Relaxed surfaces of Mn5Si2 (P41212)

Miller indices refer to the conventional cell with roughly a = 8.9 Å, c = 8.7 Å. A slab's termination, or an adsorbate's site, needn't be the most stable one. Unless it was free, the lattice is the bulk crystal's, which may come from another functional.

A (110) slab with H added as an adsorbate (1 H, 80 Mn and 32 Si atoms, net moment 15.1 μB), relaxed in RPBE with the first 56 atoms held:
113
Lattice="8.6353 0 0 0 12.4792 0 0 0 25.7517" pbc="T T F"
Si 5.137 1.104 5.795
Mn 4.879 3.675 5.772
Mn 3.791 8.718 5.766
Si 3.492 11.306 5.774
Mn 7.217 2.473 5.92
Mn 1.449 10.001 5.935
Mn 3.126 5.93 6.037
Mn 2.78 1.456 6.131
Mn 5.845 10.95 6.132
Mn 5.776 6.692 6.168
Mn 8.591 6.258 6.703
Si 0.375 1.205 6.895
Si 8.255 11.211 6.907
Si 6.838 4.523 7.118
Si 1.775 7.905 7.094
Mn 7.942 8.725 7.149
Mn 0.616 3.676 7.239
Si 2.977 3.605 7.339
Mn 1.879 11.96 7.345
Mn 6.773 0.503 7.354
Si 5.593 8.903 7.435
Mn 4.646 5.094 7.886
Mn 3.985 7.353 7.926
Mn 4.358 12.396 7.942
Mn 5.202 2.477 8.219
Mn 3.402 9.973 8.174
Mn 2.164 5.666 8.499
Mn 6.49 6.78 8.503
Mn 2.054 1.721 8.597
Mn 6.561 10.78 8.595
Mn 0.878 10.001 8.837
Mn 7.769 2.394 8.906
Mn 8.315 5.107 8.963
Mn 0.326 7.334 8.983
Mn 8.615 0.001 9.099
Mn 6.162 0.516 9.605
Mn 2.457 11.938 9.588
Si 6.084 4.551 9.696
Si 2.537 7.915 9.698
Si 7.333 8.802 9.691
Si 1.291 3.644 9.789
Mn 3.664 3.761 9.972
Mn 4.975 8.659 9.991
Mn 4.363 6.242 10.126
Si 3.921 1.252 10.157
Si 4.705 11.197 10.164
Mn 5.87 2.536 10.929
Mn 1.443 1.461 11.014
Mn 1.27 5.961 10.983
Mn 7.355 6.51 11.005
Mn 0.643 8.675 11.041
Mn 2.75 9.954 10.953
Mn 7.143 10.979 10.97
Mn 7.965 3.826 11.055
Si 0.826 11.356 11.131
Si 7.76 1.117 11.183
Si 3.442 5.118 12.069
Si 5.146 7.365 12.123
Mn 3.649 2.412 12.199
Mn 5.763 4.778 12.241
Mn 4.957 10.038 12.208
Mn 3.037 12.209 12.25
Mn 5.589 0.281 12.275
Mn 1.55 3.704 12.325
Mn 2.828 7.737 12.281
Mn 7.073 8.76 12.299
Mn 0.051 0.007 13.114
Si 8.24 4.991 13.097
Si 0.389 7.524 13.094
Mn 0.656 10.06 13.249
Mn 7.977 2.484 13.281
Si 5.607 2.592 13.47
Si 6.842 10.803 13.535
Si 1.768 1.689 13.558
Mn 1.846 5.724 13.648
Si 3.015 9.916 13.558
Mn 6.779 6.785 13.667
Mn 4.3 6.239 14.153
Mn 3.995 1.125 14.3
Mn 3.45 3.846 14.347
Mn 4.639 11.386 14.273
Mn 5.2 8.724 14.418
Mn 6.376 4.518 14.659
Mn 2.248 7.938 14.656
Mn 6.487 0.571 14.76
Mn 2.157 11.935 14.774
Mn 0.88 3.764 15.034
Mn 7.715 8.761 15.096
Mn 0.045 6.329 15.317
Mn 8.307 11.365 15.267
Mn 0.322 1.144 15.358
Si 1.275 9.818 15.808
Si 7.288 2.626 15.929
Mn 2.461 5.737 15.899
Mn 6.2 6.764 15.91
Mn 4.925 2.556 16.013
Mn 3.621 9.985 16.097
Si 6.109 10.809 16.141
Si 2.509 1.685 16.154
Si 3.942 7.506 16.349
Si 4.697 5.036 16.358
Mn 4.282 12.442 16.56
Mn 7.105 4.79 17.127
Mn 1.524 7.774 17.117
Mn 1.379 12.016 17.12
Mn 7.443 0.291 17.212
Mn 2.906 3.757 17.32
Mn 5.758 8.739 17.335
Mn 0.563 2.577 17.473
Si 0.831 5.135 17.456
Si 7.804 7.443 17.471
Mn 8.127 10.041 17.466
H 0.024 11.59 18.305

A (110) slab with H added as an adsorbate (1 H, 80 Mn and 32 Si atoms, net moment 15.2 μB), relaxed in RPBE with the first 56 atoms held:
113
Lattice="8.6353 0 0 0 12.4792 0 0 0 25.7517" pbc="T T F"
Si 5.137 1.104 5.795
Mn 4.879 3.675 5.772
Mn 3.791 8.718 5.766
Si 3.492 11.306 5.774
Mn 7.217 2.473 5.92
Mn 1.449 10.001 5.935
Mn 3.126 5.93 6.037
Mn 2.78 1.456 6.131
Mn 5.845 10.95 6.132
Mn 5.776 6.692 6.168
Mn 8.591 6.258 6.703
Si 0.375 1.205 6.895
Si 8.255 11.211 6.907
Si 6.838 4.523 7.118
Si 1.775 7.905 7.094
Mn 7.942 8.725 7.149
Mn 0.616 3.676 7.239
Si 2.977 3.605 7.339
Mn 1.879 11.96 7.345
Mn 6.773 0.503 7.354
Si 5.593 8.903 7.435
Mn 4.646 5.094 7.886
Mn 3.985 7.353 7.926
Mn 4.358 12.396 7.942
Mn 5.202 2.477 8.219
Mn 3.402 9.973 8.174
Mn 2.164 5.666 8.499
Mn 6.49 6.78 8.503
Mn 2.054 1.721 8.597
Mn 6.561 10.78 8.595
Mn 0.878 10.001 8.837
Mn 7.769 2.394 8.906
Mn 8.315 5.107 8.963
Mn 0.326 7.334 8.983
Mn 8.615 0.001 9.099
Mn 6.162 0.516 9.605
Mn 2.457 11.938 9.588
Si 6.084 4.551 9.696
Si 2.537 7.915 9.698
Si 7.333 8.802 9.691
Si 1.291 3.644 9.789
Mn 3.664 3.761 9.972
Mn 4.975 8.659 9.991
Mn 4.363 6.242 10.126
Si 3.921 1.252 10.157
Si 4.705 11.197 10.164
Mn 5.87 2.536 10.929
Mn 1.443 1.461 11.014
Mn 1.27 5.961 10.983
Mn 7.355 6.51 11.005
Mn 0.643 8.675 11.041
Mn 2.75 9.954 10.953
Mn 7.143 10.979 10.97
Mn 7.965 3.826 11.055
Si 0.826 11.356 11.131
Si 7.76 1.117 11.183
Si 3.442 5.118 12.068
Si 5.143 7.365 12.123
Mn 3.656 2.415 12.196
Mn 5.761 4.778 12.239
Mn 4.962 10.044 12.215
Mn 3.047 12.21 12.241
Mn 5.59 0.276 12.271
Mn 1.551 3.702 12.321
Mn 2.823 7.738 12.28
Mn 7.065 8.765 12.3
Si 8.24 4.986 13.097
Si 0.386 7.52 13.088
Mn 0.036 12.475 13.123
Mn 7.986 2.476 13.282
Mn 0.66 10.054 13.253
Si 1.772 1.687 13.548
Si 5.614 2.592 13.463
Mn 1.845 5.722 13.647
Si 3.018 9.906 13.568
Si 6.854 10.804 13.557
Mn 6.772 6.779 13.666
Mn 4.298 6.236 14.157
Mn 4.006 1.129 14.294
Mn 3.447 3.842 14.347
Mn 4.638 11.381 14.279
Mn 5.178 8.726 14.43
Mn 6.377 4.511 14.659
Mn 2.249 7.927 14.661
Mn 2.151 11.931 14.679
Mn 6.486 0.572 14.771
Mn 0.886 3.758 15.034
Mn 7.705 8.739 15.075
Mn 0.04 6.317 15.312
Mn 8.325 11.362 15.321
Mn 0.343 1.135 15.365
Si 1.27 9.787 15.765
Si 7.308 2.623 15.925
Mn 2.458 5.734 15.896
Mn 6.193 6.754 15.909
Mn 4.948 2.568 16.005
Si 2.528 1.719 16.117
Si 6.111 10.808 16.134
Mn 3.607 10.024 16.161
Si 4.694 5.032 16.357
Si 3.936 7.515 16.351
Mn 4.285 12.47 16.568
Mn 1.567 11.958 17.026
Mn 7.099 4.778 17.128
Mn 1.517 7.754 17.111
Mn 7.511 0.279 17.218
Mn 2.915 3.756 17.334
Mn 5.77 8.727 17.31
Mn 0.584 2.549 17.478
Si 0.83 5.114 17.453
Si 7.801 7.415 17.477
Mn 8.129 9.994 17.471
H 3.215 11.242 17.508

A (110) slab with H added as an adsorbate (1 H, 80 Mn and 32 Si atoms, net moment 16.9 μB), relaxed in RPBE with the first 56 atoms held:
113
Lattice="8.6353 0 0 0 12.4792 0 0 0 25.7517" pbc="T T F"
Si 5.137 1.104 5.795
Mn 4.879 3.675 5.772
Mn 3.791 8.718 5.766
Si 3.492 11.306 5.774
Mn 7.217 2.473 5.92
Mn 1.449 10.001 5.935
Mn 3.126 5.93 6.037
Mn 2.78 1.456 6.131
Mn 5.845 10.95 6.132
Mn 5.776 6.692 6.168
Mn 8.591 6.258 6.703
Si 0.375 1.205 6.895
Si 8.255 11.211 6.907
Si 6.838 4.523 7.118
Si 1.775 7.905 7.094
Mn 7.942 8.725 7.149
Mn 0.616 3.676 7.239
Si 2.977 3.605 7.339
Mn 1.879 11.96 7.345
Mn 6.773 0.503 7.354
Si 5.593 8.903 7.435
Mn 4.646 5.094 7.886
Mn 3.985 7.353 7.926
Mn 4.358 12.396 7.942
Mn 5.202 2.477 8.219
Mn 3.402 9.973 8.174
Mn 2.164 5.666 8.499
Mn 6.49 6.78 8.503
Mn 2.054 1.721 8.597
Mn 6.561 10.78 8.595
Mn 0.878 10.001 8.837
Mn 7.769 2.394 8.906
Mn 8.315 5.107 8.963
Mn 0.326 7.334 8.983
Mn 8.615 0.001 9.099
Mn 6.162 0.516 9.605
Mn 2.457 11.938 9.588
Si 6.084 4.551 9.696
Si 2.537 7.915 9.698
Si 7.333 8.802 9.691
Si 1.291 3.644 9.789
Mn 3.664 3.761 9.972
Mn 4.975 8.659 9.991
Mn 4.363 6.242 10.126
Si 3.921 1.252 10.157
Si 4.705 11.197 10.164
Mn 5.87 2.536 10.929
Mn 1.443 1.461 11.014
Mn 1.27 5.961 10.983
Mn 7.355 6.51 11.005
Mn 0.643 8.675 11.041
Mn 2.75 9.954 10.953
Mn 7.143 10.979 10.97
Mn 7.965 3.826 11.055
Si 0.826 11.356 11.131
Si 7.76 1.117 11.183
Si 3.446 5.118 12.071
Si 5.141 7.366 12.122
Mn 5.57 0.267 12.243
Mn 3.65 2.407 12.202
Mn 5.763 4.781 12.235
Mn 4.953 10.038 12.209
Mn 1.563 3.702 12.325
Mn 2.824 7.74 12.285
Mn 7.067 8.764 12.295
Mn 3.026 12.205 12.254
Si 8.243 4.991 13.096
Si 0.387 7.525 13.091
Mn 0.059 12.475 13.123
Mn 7.99 2.485 13.256
Mn 0.653 10.07 13.268
Si 5.616 2.606 13.467
Si 1.762 1.685 13.56
Mn 1.853 5.724 13.649
Si 3.006 9.918 13.568
Si 6.853 10.79 13.555
Mn 6.773 6.786 13.664
Mn 4.299 6.24 14.156
Mn 4.008 1.137 14.272
Mn 4.634 11.387 14.256
Mn 3.477 3.832 14.362
Mn 5.194 8.724 14.418
Mn 6.511 0.573 14.624
Mn 6.355 4.539 14.642
Mn 2.231 7.944 14.666
Mn 2.19 11.946 14.787
Mn 0.928 3.762 15.014
Mn 7.722 8.743 15.085
Mn 0.038 6.319 15.312
Mn 8.274 11.398 15.346
Mn 0.31 1.144 15.372
Si 7.316 2.691 15.781
Si 1.259 9.842 15.825
Mn 2.462 5.734 15.899
Mn 6.189 6.762 15.909
Si 2.514 1.722 16.098
Mn 4.982 2.482 16.11
Mn 3.615 10.005 16.107
Si 6.065 10.82 16.142
Si 3.932 7.508 16.348
Si 4.7 5.006 16.358
Mn 4.3 0.018 16.535
Mn 7.116 0.498 17.113
Mn 7.105 4.78 17.107
Mn 1.518 7.781 17.115
Mn 1.403 12.062 17.106
Mn 2.882 3.763 17.331
Mn 5.754 8.721 17.318
H 5.333 1.207 17.448
Mn 0.524 2.582 17.444
Si 0.819 5.146 17.453
Si 7.8 7.423 17.476
Mn 8.076 10.014 17.49

A (110) slab (80 Mn and 32 Si atoms, net moment 15.7 μB), relaxed in RPBE with the first 56 atoms held:
112
Lattice="8.6353 0 0 0 12.4792 0 0 0 25.7517" pbc="T T F"
Si 5.137 1.104 5.795
Mn 4.879 3.675 5.772
Mn 3.791 8.718 5.766
Si 3.492 11.306 5.774
Mn 7.217 2.473 5.92
Mn 1.449 10.001 5.935
Mn 3.126 5.93 6.037
Mn 2.78 1.456 6.131
Mn 5.845 10.95 6.132
Mn 5.776 6.692 6.168
Mn 8.591 6.258 6.703
Si 0.375 1.205 6.895
Si 8.255 11.211 6.907
Si 6.838 4.523 7.118
Si 1.775 7.905 7.094
Mn 7.942 8.725 7.149
Mn 0.616 3.676 7.239
Si 2.977 3.605 7.339
Mn 1.879 11.96 7.345
Mn 6.773 0.503 7.354
Si 5.593 8.903 7.435
Mn 4.646 5.094 7.886
Mn 3.985 7.353 7.926
Mn 4.358 12.396 7.942
Mn 5.202 2.477 8.219
Mn 3.402 9.973 8.174
Mn 2.164 5.666 8.499
Mn 6.49 6.78 8.503
Mn 2.054 1.721 8.597
Mn 6.561 10.78 8.595
Mn 0.878 10.001 8.837
Mn 7.769 2.394 8.906
Mn 8.315 5.107 8.963
Mn 0.326 7.334 8.983
Mn 8.615 0.001 9.099
Mn 6.162 0.516 9.605
Mn 2.457 11.938 9.588
Si 6.084 4.551 9.696
Si 2.537 7.915 9.698
Si 7.333 8.802 9.691
Si 1.291 3.644 9.789
Mn 3.664 3.761 9.972
Mn 4.975 8.659 9.991
Mn 4.363 6.242 10.126
Si 3.921 1.252 10.157
Si 4.705 11.197 10.164
Mn 5.87 2.536 10.929
Mn 1.443 1.461 11.014
Mn 1.27 5.961 10.983
Mn 7.355 6.51 11.005
Mn 0.643 8.675 11.041
Mn 2.75 9.954 10.953
Mn 7.143 10.979 10.97
Mn 7.965 3.826 11.055
Si 0.826 11.356 11.131
Si 7.76 1.117 11.183
Si 3.439 5.119 12.069
Si 5.143 7.363 12.121
Mn 3.649 2.415 12.196
Mn 5.759 4.777 12.237
Mn 4.962 10.041 12.21
Mn 3.038 12.207 12.245
Mn 5.586 0.277 12.266
Mn 1.548 3.705 12.324
Mn 2.825 7.737 12.28
Mn 7.066 8.767 12.3
Si 8.237 4.986 13.098
Si 0.386 7.521 13.087
Mn 0.043 12.475 13.123
Mn 7.98 2.479 13.278
Mn 0.654 10.06 13.261
Si 5.609 2.593 13.465
Si 1.764 1.686 13.551
Mn 1.843 5.724 13.65
Si 3.015 9.912 13.555
Si 6.851 10.806 13.553
Mn 6.775 6.78 13.664
Mn 4.295 6.24 14.152
Mn 3.995 1.128 14.286
Mn 3.45 3.844 14.347
Mn 4.641 11.385 14.266
Mn 5.194 8.719 14.416
Mn 6.362 4.52 14.652
Mn 2.238 7.939 14.66
Mn 2.17 11.937 14.747
Mn 6.482 0.574 14.754
Mn 0.89 3.759 15.03
Mn 7.721 8.744 15.078
Mn 0.042 6.325 15.315
Mn 8.302 11.363 15.324
Mn 0.326 1.145 15.36
Si 1.27 9.814 15.826
Si 7.296 2.638 15.908
Mn 2.456 5.736 15.899
Mn 6.195 6.759 15.907
Mn 4.935 2.561 16.012
Si 2.52 1.713 16.132
Mn 3.619 9.994 16.096
Si 6.091 10.813 16.149
Si 3.936 7.509 16.346
Si 4.692 5.035 16.358
Mn 4.271 12.456 16.55
Mn 7.096 4.783 17.123
Mn 1.523 7.763 17.123
Mn 1.456 12.029 17.08
Mn 7.442 0.307 17.207
Mn 2.905 3.76 17.331
Mn 5.758 8.727 17.32
Mn 0.561 2.56 17.476
Si 0.824 5.121 17.452
Si 7.801 7.43 17.477
Mn 8.099 10.008 17.488

A (110) slab with O added as an adsorbate (80 Mn, 1 O and 32 Si atoms, net moment 14.1 μB), relaxed in RPBE with the first 77 atoms held:
113
Lattice="8.6353 0 0 0 12.4792 0 0 0 25.7517" pbc="T T F"
Si 5.137 1.104 5.795
Mn 4.879 3.675 5.772
Mn 3.791 8.718 5.766
Si 3.492 11.306 5.774
Mn 7.217 2.473 5.92
Mn 1.449 10.001 5.935
Mn 3.126 5.93 6.037
Mn 2.78 1.456 6.131
Mn 5.845 10.95 6.132
Mn 5.776 6.692 6.168
Mn 8.591 6.258 6.703
Si 0.375 1.205 6.895
Si 8.255 11.211 6.907
Si 6.838 4.523 7.118
Si 1.775 7.905 7.094
Mn 7.942 8.725 7.149
Mn 0.616 3.676 7.239
Si 2.977 3.605 7.339
Mn 1.879 11.96 7.345
Mn 6.773 0.503 7.354
Si 5.593 8.903 7.435
Mn 4.646 5.094 7.886
Mn 3.985 7.353 7.926
Mn 4.358 12.396 7.942
Mn 5.202 2.477 8.219
Mn 3.402 9.973 8.174
Mn 2.164 5.666 8.499
Mn 6.49 6.78 8.503
Mn 2.054 1.721 8.597
Mn 6.561 10.78 8.595
Mn 0.878 10.001 8.837
Mn 7.769 2.394 8.906
Mn 8.315 5.107 8.963
Mn 0.326 7.334 8.983
Mn 8.615 0.001 9.099
Mn 6.162 0.516 9.605
Mn 2.457 11.938 9.588
Si 6.084 4.551 9.696
Si 2.537 7.915 9.698
Si 7.333 8.802 9.691
Si 1.291 3.644 9.789
Mn 3.664 3.761 9.972
Mn 4.975 8.659 9.991
Mn 4.363 6.242 10.126
Si 3.921 1.252 10.157
Si 4.705 11.197 10.164
Mn 5.87 2.536 10.929
Mn 1.443 1.461 11.014
Mn 1.27 5.961 10.983
Mn 7.355 6.51 11.005
Mn 0.643 8.675 11.041
Mn 2.75 9.954 10.953
Mn 7.143 10.979 10.97
Mn 7.965 3.826 11.055
Si 0.826 11.356 11.131
Si 7.76 1.117 11.183
Si 3.442 5.123 12.068
Si 5.144 7.363 12.12
Mn 3.648 2.414 12.196
Mn 5.761 4.779 12.238
Mn 4.96 10.043 12.211
Mn 3.037 12.209 12.247
Mn 5.587 0.278 12.269
Mn 1.552 3.704 12.323
Mn 2.826 7.74 12.282
Mn 7.068 8.764 12.299
Si 8.239 4.988 13.095
Si 0.387 7.522 13.087
Mn 0.046 12.477 13.126
Mn 7.981 2.478 13.279
Mn 0.658 10.06 13.261
Si 5.609 2.596 13.462
Si 1.766 1.689 13.556
Mn 1.845 5.723 13.647
Si 3.015 9.916 13.56
Si 6.854 10.804 13.553
Mn 6.775 6.781 13.663
Mn 4.302 6.24 14.153
Mn 3.998 1.128 14.293
Mn 3.447 3.846 14.346
Mn 4.644 11.39 14.265
Mn 5.202 8.723 14.415
Mn 6.383 4.504 14.665
Mn 2.249 7.936 14.654
Mn 6.487 0.58 14.792
Mn 2.163 11.952 14.773
Mn 0.869 3.76 15.034
Mn 7.721 8.757 15.102
Mn 0.045 6.326 15.308
Mn 8.315 11.362 15.288
Mn 0.319 1.141 15.37
Si 1.285 9.812 15.8
Mn 2.458 5.741 15.894
Mn 6.2 6.768 15.909
Mn 4.915 2.561 16.002
Si 7.274 2.598 15.982
Si 2.511 1.686 16.148
Mn 3.63 9.987 16.095
Si 6.101 10.798 16.109
Si 3.943 7.509 16.348
Si 4.698 5.04 16.353
Mn 4.274 12.44 16.569
Mn 7.105 4.792 17.134
Mn 1.529 7.775 17.12
Mn 1.395 12.003 17.166
Mn 7.464 0.206 17.275
Mn 2.916 3.762 17.313
Mn 5.76 8.741 17.325
Mn 0.578 2.616 17.461
Si 0.833 5.155 17.459
Si 7.809 7.456 17.461
Mn 8.114 10.053 17.456
O 8.605 11.616 18.422

A (110) slab with CO added as an adsorbate (1 C, 80 Mn, 1 O and 32 Si atoms, net moment 10.9 μB), relaxed in RPBE with the first 77 atoms held:
114
Lattice="8.6353 0 0 0 12.4792 0 0 0 25.7517" pbc="T T F"
Si 5.137 1.104 5.795
Mn 4.879 3.675 5.772
Mn 3.791 8.718 5.766
Si 3.492 11.306 5.774
Mn 7.217 2.473 5.92
Mn 1.449 10.001 5.935
Mn 3.126 5.93 6.037
Mn 2.78 1.456 6.131
Mn 5.845 10.95 6.132
Mn 5.776 6.692 6.168
Mn 8.591 6.258 6.703
Si 0.375 1.205 6.895
Si 8.255 11.211 6.907
Si 6.838 4.523 7.118
Si 1.775 7.905 7.094
Mn 7.942 8.725 7.149
Mn 0.616 3.676 7.239
Si 2.977 3.605 7.339
Mn 1.879 11.96 7.345
Mn 6.773 0.503 7.354
Si 5.593 8.903 7.435
Mn 4.646 5.094 7.886
Mn 3.985 7.353 7.926
Mn 4.358 12.396 7.942
Mn 5.202 2.477 8.219
Mn 3.402 9.973 8.174
Mn 2.164 5.666 8.499
Mn 6.49 6.78 8.503
Mn 2.054 1.721 8.597
Mn 6.561 10.78 8.595
Mn 0.878 10.001 8.837
Mn 7.769 2.394 8.906
Mn 8.315 5.107 8.963
Mn 0.326 7.334 8.983
Mn 8.615 0.001 9.099
Mn 6.162 0.516 9.605
Mn 2.457 11.938 9.588
Si 6.084 4.551 9.696
Si 2.537 7.915 9.698
Si 7.333 8.802 9.691
Si 1.291 3.644 9.789
Mn 3.664 3.761 9.972
Mn 4.975 8.659 9.991
Mn 4.363 6.242 10.126
Si 3.921 1.252 10.157
Si 4.705 11.197 10.164
Mn 5.87 2.536 10.929
Mn 1.443 1.461 11.014
Mn 1.27 5.961 10.983
Mn 7.355 6.51 11.005
Mn 0.643 8.675 11.041
Mn 2.75 9.954 10.953
Mn 7.143 10.979 10.97
Mn 7.965 3.826 11.055
Si 0.826 11.356 11.131
Si 7.76 1.117 11.183
Si 3.442 5.123 12.068
Si 5.144 7.363 12.12
Mn 3.648 2.414 12.196
Mn 5.761 4.779 12.238
Mn 4.96 10.043 12.211
Mn 3.037 12.209 12.247
Mn 5.587 0.278 12.269
Mn 1.552 3.704 12.323
Mn 2.826 7.74 12.282
Mn 7.068 8.764 12.299
Si 8.239 4.988 13.095
Si 0.387 7.522 13.087
Mn 0.046 12.477 13.126
Mn 7.981 2.478 13.279
Mn 0.658 10.06 13.261
Si 5.609 2.596 13.462
Si 1.766 1.689 13.556
Mn 1.845 5.723 13.647
Si 3.015 9.916 13.56
Si 6.854 10.804 13.553
Mn 6.775 6.781 13.663
Mn 4.293 6.23 14.158
Mn 4 1.132 14.282
Mn 3.45 3.846 14.335
Mn 4.649 11.379 14.275
Mn 5.201 8.717 14.422
Mn 6.341 4.524 14.659
Mn 2.237 7.939 14.664
Mn 6.469 0.571 14.768
Mn 2.188 11.932 14.754
Mn 0.887 3.765 15.042
Mn 7.724 8.746 15.086
Mn 0.318 1.119 15.342
Mn 0.041 6.323 15.31
Mn 8.312 11.379 15.328
Si 1.284 9.832 15.83
Si 7.327 2.653 15.853
Mn 2.465 5.726 15.911
Mn 6.199 6.739 15.911
Mn 4.934 2.566 15.997
Si 2.503 1.69 16.078
Mn 3.633 9.994 16.1
Si 6.117 10.855 16.194
Si 3.942 7.507 16.35
Si 4.683 5.029 16.387
Mn 4.266 12.46 16.546
Mn 7.108 4.738 17.128
Mn 1.526 7.772 17.12
Mn 1.449 12.075 17.108
Mn 7.492 0.397 17.261
Mn 2.836 3.709 17.265
Mn 5.769 8.73 17.315
Mn 0.532 2.583 17.427
Si 0.797 5.079 17.385
Si 7.803 7.418 17.473
Mn 8.123 10.005 17.5
C 8.238 1.962 18.868
O 7.642 1.609 19.834

A (110) slab with N added as an adsorbate (80 Mn, 1 N and 32 Si atoms, net moment 13.9 μB), relaxed in RPBE with the first 77 atoms held:
113
Lattice="8.6353 0 0 0 12.4792 0 0 0 25.7517" pbc="T T F"
Si 5.137 1.104 5.795
Mn 4.879 3.675 5.772
Mn 3.791 8.718 5.766
Si 3.492 11.306 5.774
Mn 7.217 2.473 5.92
Mn 1.449 10.001 5.935
Mn 3.126 5.93 6.037
Mn 2.78 1.456 6.131
Mn 5.845 10.95 6.132
Mn 5.776 6.692 6.168
Mn 8.591 6.258 6.703
Si 0.375 1.205 6.895
Si 8.255 11.211 6.907
Si 6.838 4.523 7.118
Si 1.775 7.905 7.094
Mn 7.942 8.725 7.149
Mn 0.616 3.676 7.239
Si 2.977 3.605 7.339
Mn 1.879 11.96 7.345
Mn 6.773 0.503 7.354
Si 5.593 8.903 7.435
Mn 4.646 5.094 7.886
Mn 3.985 7.353 7.926
Mn 4.358 12.396 7.942
Mn 5.202 2.477 8.219
Mn 3.402 9.973 8.174
Mn 2.164 5.666 8.499
Mn 6.49 6.78 8.503
Mn 2.054 1.721 8.597
Mn 6.561 10.78 8.595
Mn 0.878 10.001 8.837
Mn 7.769 2.394 8.906
Mn 8.315 5.107 8.963
Mn 0.326 7.334 8.983
Mn 8.615 0.001 9.099
Mn 6.162 0.516 9.605
Mn 2.457 11.938 9.588
Si 6.084 4.551 9.696
Si 2.537 7.915 9.698
Si 7.333 8.802 9.691
Si 1.291 3.644 9.789
Mn 3.664 3.761 9.972
Mn 4.975 8.659 9.991
Mn 4.363 6.242 10.126
Si 3.921 1.252 10.157
Si 4.705 11.197 10.164
Mn 5.87 2.536 10.929
Mn 1.443 1.461 11.014
Mn 1.27 5.961 10.983
Mn 7.355 6.51 11.005
Mn 0.643 8.675 11.041
Mn 2.75 9.954 10.953
Mn 7.143 10.979 10.97
Mn 7.965 3.826 11.055
Si 0.826 11.356 11.131
Si 7.76 1.117 11.183
Si 3.442 5.123 12.068
Si 5.144 7.363 12.12
Mn 3.648 2.414 12.196
Mn 5.761 4.779 12.238
Mn 4.96 10.043 12.211
Mn 3.037 12.209 12.247
Mn 5.587 0.278 12.269
Mn 1.552 3.704 12.323
Mn 2.826 7.74 12.282
Mn 7.068 8.764 12.299
Si 8.239 4.988 13.095
Si 0.387 7.522 13.087
Mn 0.046 12.477 13.126
Mn 7.981 2.478 13.279
Mn 0.658 10.06 13.261
Si 5.609 2.596 13.462
Si 1.766 1.689 13.556
Mn 1.845 5.723 13.647
Si 3.015 9.916 13.56
Si 6.854 10.804 13.553
Mn 6.775 6.781 13.663
Mn 4.299 6.244 14.155
Mn 3.998 1.13 14.297
Mn 3.447 3.847 14.346
Mn 4.643 11.394 14.266
Mn 5.201 8.726 14.418
Mn 6.381 4.508 14.665
Mn 2.244 7.937 14.657
Mn 6.491 0.579 14.78
Mn 2.166 11.955 14.771
Mn 0.871 3.76 15.037
Mn 7.727 8.745 15.099
Mn 0.045 6.324 15.31
Mn 8.319 11.361 15.29
Mn 0.322 1.137 15.369
Si 1.289 9.812 15.803
Mn 2.457 5.747 15.9
Mn 6.2 6.768 15.912
Mn 4.917 2.565 15.997
Si 7.277 2.599 15.969
Mn 3.632 9.994 16.093
Si 6.109 10.794 16.119
Si 2.514 1.656 16.177
Si 4.694 5.041 16.355
Si 3.944 7.514 16.352
Mn 4.289 12.437 16.573
Mn 7.104 4.791 17.13
Mn 1.517 7.776 17.12
Mn 7.44 0.197 17.233
Mn 1.386 11.974 17.157
Mn 2.912 3.752 17.305
Mn 5.765 8.746 17.34
Mn 0.572 2.591 17.47
Si 0.831 5.138 17.456
Si 7.802 7.44 17.472
Mn 8.133 10.053 17.451
N 8.584 11.616 18.267
